Relaxed surfaces of Ni13Pt2 (P-1)

Miller indices refer to the conventional cell with roughly a = 4.4 Å, b = 6.6 Å, c = 6.7 Å, alpha = 73.7°, beta = 76.7°, gamma = 89.2°. A slab's termination, or an adsorbate's site, needn't be the most stable one. Unless it was free, the lattice is the bulk crystal's, which may come from another functional.

A (021) slab (52 Ni and 8 Pt atoms, net moment 43.5 μB), relaxed in r2SCAN:
60
Lattice="4.3298 0 0 1.4077 12.6851 0 0 0 26.6192" pbc="T T F"
Ni 2.167 11.336 7.233
Ni 4.326 12.434 7.417
Ni 0.769 0.97 7.593
Ni 2.928 2.115 7.764
Ni 0.772 3.334 7.988
Pt 2.917 4.586 8.146
Ni 0.774 5.84 8.365
Ni 2.932 7.05 8.516
Ni 5.089 8.238 8.689
Pt 2.936 9.519 8.752
Ni 5.075 10.78 9.048
Ni 2.945 12.066 9.338
Ni 3.671 0.599 9.528
Ni 1.523 1.854 9.749
Ni 3.677 3.018 9.913
Ni 3.692 5.563 10.291
Ni 1.526 6.738 10.497
Ni 3.702 7.977 10.695
Ni 1.517 9.191 10.887
Ni 3.681 10.419 11.12
Pt 1.477 11.68 11.383
Ni 2.266 0.287 11.556
Ni 4.438 1.484 11.721
Ni 2.286 2.678 11.919
Pt 4.477 3.971 12.055
Ni 2.282 5.226 12.253
Ni 4.464 6.472 12.475
Ni 2.288 7.683 12.663
Ni 4.462 8.909 12.872
Ni 2.297 10.078 13.088
Ni 2.277 12.658 13.531
Ni 3.034 1.142 13.747
Ni 0.878 2.368 13.957
Ni 3.031 3.579 14.144
Ni 0.884 4.825 14.366
Pt 3.019 6.08 14.565
Ni 0.88 7.373 14.7
Ni 3.058 8.567 14.898
Ni 5.23 9.764 15.063
Pt 3.097 11.057 15.237
Ni 5.222 12.317 15.5
Ni 1.649 0.861 15.733
Ni 3.794 2.074 15.924
Ni 1.641 3.313 16.123
Ni 3.804 4.488 16.328
Ni 3.819 7.033 16.706
Ni 1.643 8.197 16.87
Ni 3.825 9.453 17.091
Ni 1.629 10.67 17.281
Ni 3.829 11.956 17.571
Pt 0.23 0.532 17.867
Ni 2.407 1.813 17.93
Ni 4.564 3.001 18.103
Ni 2.392 4.211 18.254
Pt 4.579 5.466 18.474
Ni 2.394 6.717 18.631
Ni 4.568 7.936 18.855
Ni 2.397 9.081 19.026
Ni 4.577 10.302 19.202
Ni 2.406 11.4 19.387

A (101) slab (39 Ni and 6 Pt atoms, net moment 33.3 μB), relaxed in r2SCAN:
45
Lattice="6.5708 0 0 1.8015 6.8012 0 0 0 26.0088" pbc="T T F"
Ni 4.865 2.432 7.251
Ni 0.542 1.764 7.72
Pt 2.932 1.111 8.023
Ni 3.886 4.474 8.175
Ni 5.334 0.502 8.592
Ni 6.169 3.812 8.598
Ni 1.98 3.184 9.038
Ni 2.912 6.571 9.042
Ni 5.214 5.932 9.506
Ni 4.329 2.547 9.588
Pt 7.598 5.287 9.983
Ni 6.677 1.878 10.091
Ni 2.457 1.256 10.556
Ni 3.369 4.604 10.55
Ni 4.816 0.616 11.063
Ni 5.704 3.937 11.058
Ni 1.542 3.3 11.489
Ni 2.401 6.766 11.544
Ni 3.875 2.684 12.019
Pt 4.723 6.043 12.063
Ni 6.225 2.011 12.485
Ni 7.189 5.456 12.512
Ni 2.037 1.373 13.004
Ni 4.419 0.736 13.523
Ni 5.257 4.091 13.497
Pt 1.151 3.505 13.946
Ni 0.198 0.063 13.99
Ni 3.474 2.782 14.464
Ni 4.333 6.248 14.519
Ni 5.828 2.131 14.946
Ni 6.742 5.611 14.951
Ni 1.616 1.49 15.453
Ni 2.506 4.943 15.458
Ni 3.967 0.869 15.918
Pt 4.848 4.26 16.026
Ni 6.315 0.2 16.421
Ni 7.232 3.616 16.503
Ni 2.963 2.977 16.967
Ni 3.895 6.363 16.971
Ni 5.31 2.244 17.417
Ni 6.276 5.736 17.411
Ni 1.989 5.073 17.833
Pt 1.141 1.636 17.986
Ni 3.532 0.983 18.289
Ni 5.779 0.314 18.758

A (103) slab (65 Ni and 10 Pt atoms, net moment 55.9 μB), relaxed in r2SCAN:
75
Lattice="6.5708 0 0 1.6448 13.0554 0 0 0 22.5" pbc="T T F"
Pt 2.786 0.524 7.122
Ni 1.318 7.837 7.149
Pt 7.386 10.325 7.131
Ni 0.423 1.412 7.215
Ni 4.667 2.188 7.194
Ni 2.296 3.029 7.181
Ni 6.5 3.787 7.201
Ni 4.16 4.605 7.206
Ni 1.822 5.409 7.167
Ni 5.987 6.205 7.18
Ni 3.651 7.056 7.237
Ni 5.511 8.623 7.158
Ni 3.139 9.408 7.192
Ni 4.978 11.124 7.16
Ni 6.857 12.804 7.208
Ni 4.237 0.793 9.205
Ni 1.873 1.616 9.177
Ni 6.068 2.419 9.184
Ni 3.719 3.259 9.216
Ni 1.401 4.056 9.162
Ni 5.577 4.848 9.187
Ni 3.228 5.656 9.176
Pt 0.927 6.546 9.214
Ni 5.034 7.3 9.178
Ni 6.955 8.976 9.227
Pt 4.483 9.718 9.213
Ni 2.173 10.623 9.216
Ni 6.401 11.43 9.209
Ni 4.001 12.23 9.201
Ni 1.681 13.031 9.173
Ni 1.466 0.236 11.197
Ni 5.635 1.018 11.21
Ni 3.303 1.847 11.199
Pt 0.994 2.734 11.239
Ni 5.095 3.491 11.199
Ni 3.603 10.856 11.25
Ni 7.793 11.666 11.217
Ni 5.462 12.479 11.241
Ni 7.037 5.166 11.301
Pt 4.567 5.923 11.261
Ni 2.258 6.81 11.301
Ni 6.497 7.639 11.29
Ni 4.095 8.421 11.303
Ni 1.744 9.233 11.259
Ni 5.984 10.046 11.283
Ni 0.527 1.357 13.322
Pt 4.635 2.111 13.286
Ni 2.334 3.001 13.324
Ni 6.555 3.809 13.313
Ni 4.16 4.601 13.338
Ni 1.842 5.398 13.284
Ni 6.065 6.238 13.316
Ni 3.688 7.041 13.323
Ni 1.324 7.864 13.294
Ni 5.525 8.682 13.327
Ni 3.205 9.482 13.299
Ni 7.376 10.282 13.291
Ni 5.033 11.089 13.284
Pt 2.723 11.994 13.287
Ni 6.822 12.737 13.273
Ni 0.05 0.034 15.342
Ni 1.91 1.601 15.263
Ni 6.146 2.452 15.32
Ni 3.74 3.248 15.333
Ni 1.401 4.052 15.293
Ni 5.632 4.87 15.299
Ni 3.266 5.628 15.319
Ni 0.894 6.469 15.306
Ni 5.138 7.245 15.285
Ni 6.92 8.909 15.292
Ni 2.228 10.588 15.34
Ni 4.068 12.305 15.308
Ni 4.243 0.821 15.351
Pt 2.776 8.134 15.378
Pt 6.391 11.387 15.369

A (113) slab (65 Ni and 10 Pt atoms, net moment 56 μB), relaxed in r2SCAN with the first 30 atoms held:
75
Lattice="7.8034 0 0 -0.0546 10.635 0 0 0 24.5745" pbc="T T F"
Ni 6.216 3.563 10.315
Ni 2.272 8.806 10.258
Ni 1.507 6.474 10.524
Ni 5.473 1.169 10.604
Ni 0.734 4.106 10.803
Pt 4.685 9.443 10.841
Ni 7.769 1.786 11.111
Ni 3.872 7.037 11.062
Ni 3.076 4.701 11.346
Ni 2.279 2.365 11.63
Ni 6.186 7.616 11.58
Ni 5.417 5.296 11.888
Pt 1.412 10.594 11.851
Ni 0.679 8.233 12.087
Ni 4.645 2.928 12.168
Ni 3.879 0.596 12.433
Ni 7.739 5.839 12.376
Ni 6.974 3.507 12.642
Ni 3.082 8.837 12.722
Ni 6.201 1.139 12.921
Pt 2.348 6.476 12.959
Ni 1.536 4.07 13.179
Ni 5.378 9.454 13.229
Ni 0.739 1.734 13.464
Ni 3.849 4.649 13.698
Ni 7.692 10.033 13.748
Ni 3.081 2.329 14.006
Pt 6.879 7.627 13.969
Ni 6.145 5.266 14.205
Ni 2.254 10.596 14.286
Ni -0.029 10.509 7.224
Ni 7.01 8.284 7.501
Pt 6.195 5.929 7.642
Ni 2.293 0.478 7.759
Ni 5.445 3.567 7.93
Ni 1.482 8.819 7.965
Ni 4.584 1.066 8.178
Ni 0.751 6.517 8.222
Ni 3.787 9.418 8.423
Ni 7.775 4.16 8.459
Pt 6.974 1.757 8.596
Ni 3.024 7.076 8.723
Ni 6.151 10.013 8.901
Ni 2.24 4.764 8.983
Ni 1.489 2.387 9.199
Ni 5.362 7.683 9.198
Ni 4.588 5.352 9.488
Ni 0.657 10.602 9.482
Pt 3.828 2.954 9.669
Ni 7.715 8.296 9.805
Ni 3.081 0.579 9.994
Ni 6.953 5.904 10.036
Ni 5.398 2.876 14.489
Ni 1.493 8.263 14.526
Ni 4.666 0.528 14.769
Ni 0.741 5.855 14.812
Ni 3.847 8.76 14.993
Pt -0.011 3.479 15.146
Ni 7.03 1.08 15.322
Ni 3.123 6.475 15.361
Ni 2.332 4.057 15.603
Ni 6.195 9.377 15.609
Ni 1.573 1.667 15.823
Ni 5.391 7.041 15.893
Ni 0.734 9.985 16.084
Pt 4.65 4.686 16.172
Ni 3.842 2.274 16.351
Ni -0.025 7.646 16.384
Ni 7.022 5.379 16.617
Ni 3.011 10.54 16.584
Ni 2.271 8.243 16.796
Ni 6.16 2.85 16.881
Ni 1.529 5.933 17.016
Pt 5.413 0.49 17.164
Ni 4.533 8.76 17.264

A (10-2) slab (65 Ni and 10 Pt atoms, net moment 54.3 μB), relaxed in r2SCAN:
75
Lattice="6.5708 0 0 2.0366 11.8785 0 0 0 25.2848" pbc="T T F"
Ni 7.173 6.534 7.26
Ni 6.273 11.524 7.608
Ni 3.812 2.022 7.764
Ni 3.314 4.364 7.812
Pt 3 6.9 7.802
Ni 2.485 9.392 8.01
Ni 6.511 0.009 8.196
Pt 5.707 4.87 8.302
Ni 6.144 2.39 8.369
Ni 5.338 7.415 8.505
Ni 4.84 9.885 8.639
Ni 2.353 0.436 8.806
Ni 1.915 2.843 8.97
Ni 1.545 5.285 9.11
Ni 7.702 7.772 9.201
Ni 7.198 10.233 9.331
Ni 4.747 0.79 9.625
Ni 4.288 3.255 9.726
Ni 3.885 5.719 9.868
Ni 3.427 8.173 9.967
Pt 2.94 10.693 10.134
Ni 0.513 1.271 10.241
Ni 6.661 3.713 10.355
Ni 6.254 6.128 10.521
Pt 5.817 8.618 10.629
Ni 5.378 11.087 10.778
Ni 2.869 1.647 10.912
Ni 2.455 4.138 11.078
Ni 2.021 6.566 11.241
Ni 1.59 9.007 11.412
Ni 5.227 2.097 11.631
Ni 4.809 4.527 11.801
Ni 4.361 6.954 11.951
Ni 3.91 9.431 12.122
Ni 3.453 11.871 12.267
Pt 0.958 2.508 12.41
Ni 7.137 4.969 12.468
Ni 6.727 7.395 12.642
Ni 6.318 9.821 12.816
Pt 3.89 0.403 12.875
Ni 3.431 2.919 13.018
Ni 2.974 5.359 13.163
Ni 2.523 7.835 13.333
Ni 2.075 10.263 13.484
Ni 6.191 0.814 13.653
Ni 5.295 5.783 13.873
Ni 4.863 8.224 14.043
Ni 4.429 10.651 14.207
Ni 1.979 1.264 14.373
Ni 1.507 3.702 14.506
Pt 1.067 6.171 14.655
Ni 7.201 8.661 14.764
Ni 6.794 11.077 14.929
Ni 4.334 1.64 15.044
Pt 3.944 4.097 15.15
Ni 3.458 6.616 15.318
Ni 2.999 9.071 15.417
Ni 2.596 11.535 15.559
Ni 6.671 2.121 15.659
Ni 6.256 4.556 15.954
Ni 5.753 7.017 16.084
Ni 5.339 9.504 16.175
Ni 2.933 0.068 16.315
Ni 2.494 2.475 16.479
Ni 2.044 4.905 16.645
Ni 1.546 7.375 16.78
Ni 5.274 0.521 16.915
Pt 7.748 9.919 16.983
Ni 4.907 2.902 17.089
Ni 4.399 5.397 17.275
Ni 1.036 0.889 17.521
Pt 3.885 7.889 17.483
Ni 3.57 10.425 17.472
Ni 0.611 3.265 17.676
Ni 6.282 8.256 18.025

A (011) slab (26 Ni and 4 Pt atoms, net moment 22.5 μB), relaxed in r2SCAN:
30
Lattice="4.3298 0 0 -1.4016 7.7735 0 0 0 23.9728" pbc="T T F"
Ni 0.827 0.713 7.201
Ni 1.618 7.403 7.511
Ni -0.554 6.22 7.771
Ni 1.651 5.067 8.076
Ni -0.533 3.844 8.352
Pt 1.653 2.602 8.573
Ni 3.801 1.378 9.038
Ni 1.624 0.198 9.415
Ni 2.392 6.795 9.751
Pt 0.193 5.542 10.109
Ni 2.401 4.293 10.399
Ni 0.233 3.074 10.7
Ni 2.405 1.904 11.016
Ni 0.217 0.711 11.362
Ni 0.969 7.333 11.649
Ni 1.027 4.826 12.323
Ni 3.181 3.674 12.611
Ni 0.992 2.482 12.957
Ni 3.165 1.311 13.273
Ni 0.997 0.093 13.574
Pt 1.803 6.617 13.864
Ni -0.396 5.365 14.222
Ni 1.774 4.187 14.558
Ni -0.403 3.008 14.934
Pt 1.745 1.783 15.4
Ni 3.931 0.542 15.621
Ni 0.345 7.092 15.897
Ni 2.55 5.939 16.202
Ni 0.378 4.756 16.462
Ni 2.571 3.673 16.771

A (1-10) slab (39 Ni and 6 Pt atoms, net moment 33.1 μB), relaxed in r2SCAN:
45
Lattice="6.6273 0 0 -2.8573 7.4019 0 0 0 24.558" pbc="T T F"
Ni 0.34 2.01 7.239
Ni 4.71 2.763 7.505
Ni 2.369 3.496 7.603
Ni -0.06 4.248 7.841
Ni 4.274 5.042 8.066
Pt 1.871 5.828 8.269
Ni -0.488 6.54 8.518
Ni 3.777 7.381 8.683
Ni 4.315 0.761 8.9
Pt 1.954 1.519 9.027
Ni -0.497 2.343 9.393
Ni 3.811 3.171 9.622
Ni 1.365 3.965 9.838
Ni -0.942 4.728 10.059
Ni 3.325 5.569 10.28
Ni -1.433 7.066 10.676
Ni 5.69 0.472 10.94
Ni 3.388 1.238 11.12
Ni 0.939 2.025 11.386
Ni 5.252 2.821 11.623
Pt 2.827 3.638 11.91
Ni 0.454 4.357 12.052
Ni -1.864 5.183 12.279
Ni 2.445 6.009 12.506
Pt 0.073 6.728 12.648
Ni 0.505 0.143 12.935
Ni 4.818 0.939 13.172
Ni 2.368 1.726 13.438
Ni 0.067 2.492 13.618
Ni 4.333 3.3 13.883
Ni -0.425 4.797 14.278
Ni 3.842 5.638 14.5
Ni 1.534 6.401 14.72
Ni -0.912 7.195 14.936
Ni 6.254 0.621 15.165
Pt 3.803 1.445 15.531
Ni 1.442 2.203 15.658
Ni -0.878 2.985 15.875
Ni 3.387 3.826 16.04
Pt 1.029 4.538 16.289
Ni -1.374 5.324 16.492
Ni 2.959 6.118 16.717
Ni 0.53 6.87 16.955
Ni 1.047 0.201 17.054
Ni 5.417 0.954 17.319

A (001) slab (26 Ni and 4 Pt atoms, net moment 22.2 μB), relaxed in r2SCAN:
30
Lattice="4.3298 0 0 0.1189 6.5697 0 0 0 25.7102" pbc="T T F"
Ni 2.277 5.183 7.243
Pt 1.526 2.793 7.444
Ni 0.739 0.428 7.903
Ni 0.115 4.687 8.225
Ni 3.688 2.305 8.633
Ni 3.063 6.564 8.977
Ni 2.306 4.199 9.406
Ni 1.513 1.855 9.75
Ni 0.868 6.053 10.124
Ni 0.115 3.727 10.574
Ni 3.676 1.407 10.902
Ni 3.05 5.591 11.257
Ni 2.285 3.266 11.651
Pt 1.482 0.969 12.095
Ni 0.879 5.09 12.42
Ni 3.682 0.468 13.291
Pt 3.079 4.589 13.615
Ni 2.277 2.292 14.059
Ni 1.63 6.537 14.453
Ni 0.886 4.151 14.808
Ni 0.117 1.831 15.136
Ni 3.812 6.074 15.586
Ni 3.049 3.703 15.961
Ni 2.255 1.359 16.304
Ni 1.617 5.564 16.733
Ni 0.873 3.253 17.077
Ni 0.117 0.871 17.485
Ni 3.823 5.13 17.807
Pt 3.035 2.765 18.266
Ni 2.285 0.375 18.468

A (010) slab (52 Ni and 8 Pt atoms, net moment 43.7 μB), relaxed in r2SCAN:
60
Lattice="4.3298 0 0 1.2888 12.901 0 0 0 26.8058" pbc="T T F"
Ni 1.286 12.836 7.257
Ni 2.158 0.896 7.918
Ni 3.562 4.327 8.032
Ni 4.956 7.349 7.988
Ni 2.043 10.72 7.996
Pt 4.335 2.017 8.532
Pt 2.788 8.41 8.573
Ni 4.203 11.602 8.688
Ni 1.388 5.188 8.759
Ni 2.149 2.979 9.417
Ni 4.947 9.398 9.404
Ni 3.555 6.139 9.49
Ni 2.067 12.583 9.494
Ni 2.929 0.64 10.243
Ni 4.356 3.932 10.278
Ni 1.395 7.081 10.272
Ni 2.817 10.35 10.27
Ni 0.765 1.597 11.045
Ni 4.966 11.333 11.033
Ni 2.165 4.884 11.067
Ni 3.561 8.039 11.061
Ni 4.337 5.866 11.85
Ni 2.817 12.296 11.805
Pt 2.894 2.573 11.876
Pt 1.35 9.019 11.888
Ni 3.689 0.326 12.579
Ni 2.161 6.775 12.598
Ni 3.553 10.072 12.648
Ni 0.754 3.604 12.658
Ni 2.929 4.556 13.41
Ni 1.407 11.021 13.396
Ni 3.582 11.974 14.147
Ni 3.688 2.35 14.227
Ni 0.783 5.506 14.158
Ni 2.175 8.803 14.208
Pt 0.153 0.104 14.929
Pt 2.986 6.559 14.918
Ni 1.519 3.282 15.001
Ni 4.328 9.712 14.956
Ni 0.775 7.539 15.745
Ni 2.171 10.693 15.738
Ni 2.283 1.08 15.761
Ni 3.7 4.245 15.773
Ni 1.519 5.227 16.536
Ni 2.941 8.497 16.534
Ni 4.31 11.645 16.527
Ni 4.448 2.037 16.563
Ni 2.269 2.995 17.312
Ni 5.111 9.439 17.315
Ni 3.719 6.18 17.402
Ni 2.187 12.598 17.388
Ni 2.948 10.389 18.047
Ni 4.463 3.975 18.118
Pt 1.548 7.168 18.233
Pt 3.042 0.659 18.274
Ni 2.293 4.857 18.81
Ni 3.71 8.228 18.817
Ni 5.104 11.25 18.774
Ni 0.889 1.781 18.888
Ni 3.05 2.742 19.549

A (1-20) slab (52 Ni and 8 Pt atoms, net moment 44.2 μB), relaxed in r2SCAN:
60
Lattice="6.6273 0 0 2.7766 10.2663 0 0 0 24.2301" pbc="T T F"
Ni 5.19 5.258 7.249
Ni 6.909 2.411 7.492
Ni 2.892 5.937 7.657
Ni 4.909 9.465 7.705
Ni 4.682 3.054 8.007
Ni 7.103 6.502 7.993
Ni 6.544 0.002 8.302
Ni 2.358 3.666 8.374
Ni 4.733 7.204 8.499
Ni 4.329 0.764 8.656
Ni 6.587 4.286 8.881
Ni 2.439 7.943 8.917
Pt 1.907 1.316 8.983
Pt 6.7 8.627 9.237
Ni 4.271 4.928 9.42
Ni 6.111 1.986 9.701
Pt 1.846 5.609 9.912
Ni 4.178 9.23 9.949
Ni 3.78 2.646 10.171
Ni 6.111 6.237 10.33
Ni 8.488 9.928 10.521
Ni 1.358 3.28 10.672
Ni 3.763 6.932 10.814
Ni 3.377 0.329 10.911
Ni 5.703 3.956 11.171
Ni 8.082 7.636 11.311
Ni 0.945 0.935 11.437
Ni 3.342 4.628 11.668
Pt 5.682 8.266 11.764
Ni 5.262 1.623 11.956
Ni 3.271 8.921 12.274
Pt 2.852 2.277 12.466
Ni 5.192 5.915 12.562
Ni 7.588 9.608 12.793
Ni 7.079 2.908 12.919
Ni 2.831 6.587 13.059
Ni 5.156 10.215 13.32
Ni 4.771 3.611 13.417
Ni 7.176 7.263 13.558
Ni 6.673 0.615 13.71
Ni 2.423 4.307 13.9
Ni 4.754 7.897 14.059
Ni 4.355 1.313 14.282
Pt 6.688 4.934 14.318
Ni 2.422 8.557 14.529
Ni 4.263 5.615 14.81
Pt 1.834 1.917 14.994
Pt 6.627 9.227 15.247
Ni 6.095 2.6 15.313
Ni 1.946 6.257 15.349
Ni 4.204 9.779 15.574
Ni 3.8 3.339 15.731
Ni 5.84 0.274 15.928
Ni 6.175 6.877 15.856
Ni 1.431 4.042 16.237
Ni 3.852 7.489 16.223
Ni 3.625 1.079 16.526
Ni 5.641 4.606 16.573
Ni 8.252 8.132 16.738
Ni 3.343 5.285 16.981

A (11-1) slab (52 Ni and 8 Pt atoms, net moment 44.9 μB), relaxed in r2SCAN with the first 23 atoms held:
60
Lattice="7.8034 0 0 -1.5973 8.5606 0 0 0 24.4564" pbc="T T F"
Ni 0.061 2.298 10.424
Ni -0.775 6.5 10.448
Ni 6.27 4.191 10.728
Ni 5.457 8.425 10.81
Ni 5.461 1.757 11.113
Ni 4.699 6.115 11.09
Pt 3.858 3.706 11.442
Ni 3.135 8.02 11.418
Ni 2.334 5.664 11.724
Ni 3.164 1.344 11.797
Ni 0.794 7.569 12.084
Ni 0.851 0.914 12.445
Ni 0.021 5.234 12.372
Pt 7.13 2.872 12.727
Ni 6.256 7.118 12.751
Ni 6.289 0.463 13.079
Ni 5.528 4.821 13.055
Ni 4.718 2.387 13.441
Ni 3.934 6.714 13.359
Ni 3.96 0.077 13.721
Ni 3.124 4.28 13.744
Ni 2.396 1.983 14.049
Pt 1.522 6.229 14.073
Ni 3.872 4.342 7.32
Ni 4.588 0.171 7.369
Pt 2.35 6.35 7.468
Ni 3.143 2.033 7.672
Ni 0.737 8.275 7.802
Ni 1.568 3.965 7.87
Ni 0.819 1.667 8.13
Ni -0.014 5.904 8.187
Ni 7.056 3.597 8.485
Ni 6.245 7.776 8.483
Pt 6.245 1.214 8.748
Ni 5.505 5.484 8.799
Ni 4.726 3.125 9.115
Ni 3.937 7.376 9.139
Ni 3.148 5.047 9.461
Ni 2.35 2.711 9.782
Ni 1.608 6.952 9.794
Pt 1.665 0.344 10.095
Ni 0.788 4.591 10.133
Ni 0.841 3.863 14.403
Ni -0.023 8.181 14.376
Ni 0.04 1.52 14.71
Ni 6.282 3.441 15.05
Ni 5.451 7.763 15.032
Ni 5.478 1.084 15.392
Pt 4.715 5.4 15.398
Ni 3.936 2.977 15.708
Ni 3.133 7.367 15.687
Ni 3.188 0.657 15.987
Ni 2.361 4.897 16.053
Ni 1.628 2.59 16.305
Ni 0.842 6.832 16.369
Ni 0.078 4.503 16.587
Pt 0.824 0.197 16.707
Ni 7.129 2.21 16.9
Ni 6.398 6.339 16.868
Ni 5.64 4.015 17.21

A (100) slab (39 Ni and 6 Pt atoms, net moment 32.8 μB), relaxed in r2SCAN:
45
Lattice="6.5708 0 0 1.8799 6.3551 0 0 0 26.3272" pbc="T T F"
Ni 2.458 5.768 7.219
Ni 1.961 1.418 7.514
Ni 3.322 3.467 7.679
Ni 4.765 5.602 7.908
Ni 4.27 1.225 8.176
Pt 5.726 3.294 8.352
Ni 7.076 5.387 8.643
Ni 6.611 1.024 8.951
Ni 1.469 3.043 9.221
Pt 2.804 5.1 9.538
Ni 2.447 0.839 9.774
Ni 3.852 2.822 10.033
Ni 5.309 4.935 10.239
Ni 4.814 0.566 10.545
Ni 6.248 2.604 10.785
Ni 0.576 0.426 11.335
Ni 2.008 2.462 11.58
Ni 3.383 4.441 11.864
Ni 2.947 0.213 12.07
Ni 4.349 2.207 12.361
Pt 5.842 4.3 12.585
Ni 5.3 0.018 12.88
Ni 6.727 2.026 13.164
Ni 1.584 4.033 13.448
Pt 2.922 6.106 13.743
Ni 2.535 1.844 13.966
Ni 3.937 3.838 14.257
Ni 5.381 5.966 14.464
Ni 4.876 1.589 14.747
Ni 6.308 3.625 14.992
Ni 0.636 1.447 15.543
Ni 2.071 3.486 15.782
Ni 3.455 5.471 16.089
Ni 3.033 1.229 16.295
Ni 4.437 3.212 16.553
Pt 5.96 5.306 16.789
Ni 5.415 1.008 17.106
Ni 6.844 3.027 17.376
Ni 1.688 5.019 17.685
Pt 1.158 0.757 17.975
Ni 2.614 2.826 18.151
Ni 3.999 4.804 18.419
Ni 3.562 0.585 18.648
Ni 4.923 2.633 18.813
Ni 6.306 4.638 19.108

A (010) slab (26 Ni and 4 Pt atoms, net moment 21.9 μB), relaxed in r2SCAN with the first 11 atoms held:
30
Lattice="4.3298 0 0 -1.5205 6.4505 0 0 0 26.0565" pbc="T T F"
Ni 2.158 4.895 11.041
Ni 0.764 1.585 11.069
Ni 0.004 5.857 11.828
Pt 2.893 2.573 11.88
Ni 3.68 0.324 12.592
Ni 0.759 3.613 12.654
Ni 2.928 4.564 13.403
Ni 3.697 2.353 14.213
Ni 0.768 5.514 14.152
Pt 0.154 0.104 14.925
Ni 1.522 3.27 14.978
Ni 2.813 6.392 7.261
Ni 2.16 0.891 7.926
Ni -0.767 4.297 8
Pt 0.007 2.021 8.555
Ni 1.395 5.158 8.702
Ni 2.16 2.962 9.423
Ni -0.743 6.139 9.506
Ni 2.929 0.637 10.257
Ni 0.022 3.917 10.282
Ni 2.279 1.082 15.741
Ni -0.64 4.241 15.75
Ni 0.12 2.039 16.541
Ni 1.506 5.213 16.545
Ni 2.293 2.977 17.317
Ni -0.621 6.15 17.415
Ni 0.11 3.923 18.056
Pt 3.059 0.701 18.236
Ni 0.895 1.772 18.821
Ni 2.261 4.801 18.79

A (02-1) slab (65 Ni and 10 Pt atoms, net moment 54.6 μB), relaxed in r2SCAN with the first 27 atoms held:
75
Lattice="4.3298 0 0 1.1699 16.0712 0 0 0 26.6942" pbc="T T F"
Ni 0.644 7.762 11.211
Ni 4.213 10.064 11.366
Ni 3.458 12.452 11.485
Ni 0.759 1.154 11.888
Ni 4.334 3.542 12.007
Ni 3.573 5.844 12.162
Ni 2.826 8.321 12.347
Ni 2.059 10.641 12.467
Pt 1.324 13.106 12.604
Ni 4.867 15.455 12.829
Ni 2.928 1.735 12.949
Ni 2.159 4.087 13.069
Pt 1.373 6.435 13.295
Ni 4.967 8.9 13.431
Ni 4.2 11.221 13.551
Ni 3.453 13.698 13.737
Ni 2.692 15.999 13.892
Ni 0.768 2.317 14.011
Ni 3.568 7.089 14.413
Ni 2.814 9.478 14.533
Ni 2.053 11.779 14.687
Ni 1.306 14.256 14.873
Ni 3.699 0.506 14.993
Pt 2.963 2.971 15.13
Ni 2.177 5.319 15.355
Ni 1.408 7.671 15.475
Ni 4.969 10.022 15.595
Ni 2.775 12.702 7.446
Ni 1.917 14.899 7.543
Pt 4.347 1.255 7.564
Ni 3.554 3.631 7.851
Ni 2.766 5.898 7.946
Ni 2.003 8.317 8.082
Pt 1.362 10.746 8.142
Ni 4.897 13.155 8.398
Ni 4.085 15.446 8.46
Ni 2.177 1.838 8.664
Ni 1.403 4.151 8.839
Ni 0.635 6.486 8.896
Ni 4.241 8.944 9.086
Ni 3.519 11.32 9.319
Ni 2.738 13.739 9.546
Ni 1.924 16.032 9.608
Ni 4.347 2.389 9.814
Ni 3.58 4.711 9.955
Pt 2.822 7.126 10.074
Ni 2.069 9.544 10.268
Ni 1.313 11.884 10.404
Ni 4.881 14.249 10.569
Pt 2.875 0.497 10.778
Ni 2.155 2.966 10.916
Ni 1.373 5.272 11.036
Pt 4.169 12.364 15.818
Ni 3.451 14.845 15.951
Ni 1.513 1.093 16.104
Ni 0.762 3.544 16.266
Ni 4.335 5.856 16.405
Ni 3.589 8.25 16.516
Ni 2.015 13.054 16.876
Ni 1.269 15.415 17.082
Ni 3.691 1.621 17.233
Ni 2.936 4.114 17.377
Ni 2.162 6.476 17.509
Pt 1.471 8.922 17.716
Ni 5.007 11.262 17.884
Ni 4.2 13.626 18.022
Ni 3.436 15.92 18.127
Pt 1.509 2.239 18.399
Ni 0.792 4.724 18.481
Ni 4.333 7.042 18.523
Ni 3.61 9.495 18.608
Ni 2.835 11.741 18.619
Ni 2.042 14.101 18.917
Ni 3.685 2.987 19.315
Ni 2.972 5.262 19.385

A (111) slab (39 Ni and 6 Pt atoms, net moment 32.9 μB), relaxed in r2SCAN with the first 15 atoms held:
45
Lattice="7.0357 0 0 -3.4114 7.0182 0 0 0 23.1622" pbc="T T F"
Ni 5.264 0.001 10.685
Ni -0.017 1.775 10.669
Ni 3.574 1.769 10.721
Ni 5.298 3.491 10.706
Ni 1.84 3.556 10.698
Ni 3.587 5.232 10.708
Ni 0.129 5.296 10.7
Ni -1.592 7.013 10.737
Ni 3.513 0.008 12.478
Ni 5.269 1.75 12.486
Ni 1.841 1.778 12.479
Ni 3.597 3.519 12.487
Pt 0.01 3.57 12.473
Ni 1.849 5.273 12.483
Pt -3.348 6.976 12.493
Ni 1.763 0.007 7.155
Ni 5.289 0.012 7.242
Ni -0.051 1.771 7.192
Ni 3.635 1.77 7.203
Ni -1.637 3.443 7.213
Ni 1.751 3.588 7.209
Ni 0.169 5.268 7.187
Ni 3.522 5.265 7.22
Ni 3.569 0.021 8.926
Pt 1.738 1.811 8.881
Ni 5.321 1.769 8.931
Ni 3.577 3.516 8.908
Pt -1.609 5.22 8.895
Ni 1.82 5.259 8.922
Ni 3.588 7.01 8.929
Ni 1.801 0.023 14.294
Ni 3.549 1.729 14.251
Ni 0.066 1.756 14.324
Ni 1.853 3.518 14.252
Ni 5.292 3.514 14.255
Ni 3.594 5.244 14.274
Ni 0.097 5.332 14.267
Ni 1.87 7.006 14.297
Ni 1.797 1.785 15.941
Ni 1.871 5.256 15.944
Ni 3.531 0.006 15.982
Ni 0.134 3.515 15.955
Ni 3.521 3.517 15.96
Pt 5.324 1.74 16.089
Pt -1.682 5.275 16.054
